Relaxed surfaces of Hg3Ti6N4 (P63/mmc)

Miller indices refer to the conventional cell with roughly a = 3.1 Å, c = 41.6 Å. A slab's termination, or an adsorbate's site, needn't be the most stable one. Unless it was free, the lattice is the bulk crystal's, which may come from another functional.

A (0001) slab (6 Hg, 8 N and 12 Ti atoms), relaxed in r2SCAN:
26
Lattice="3.0957 0 0 -1.5478 2.6809 0 0 0 53.7346" pbc="T T F"
Hg 1.548 0.894 7.342
Ti 0 1.787 9.66
N 0 0 10.634
Ti 1.548 0.894 11.892
N 0 1.787 13.126
Ti 0 0 14.117
Hg 1.548 0.894 16.467
Ti 0 0 18.822
N 0 1.787 19.805
Ti 1.548 0.894 21.053
N 0 0 22.294
Ti 0 1.787 23.271
Hg 1.548 0.894 25.583
Hg 0 1.787 28.151
Ti 1.548 0.894 30.464
N 0 0 31.441
Ti 0 1.787 32.682
N 1.548 0.894 33.929
Ti 0 0 34.913
Hg 0 1.787 37.268
Ti 0 0 39.617
N 1.548 0.894 40.609
Ti 0 1.787 41.843
N 0 0 43.1
Ti 1.548 0.894 44.074
Hg 0 1.787 46.393
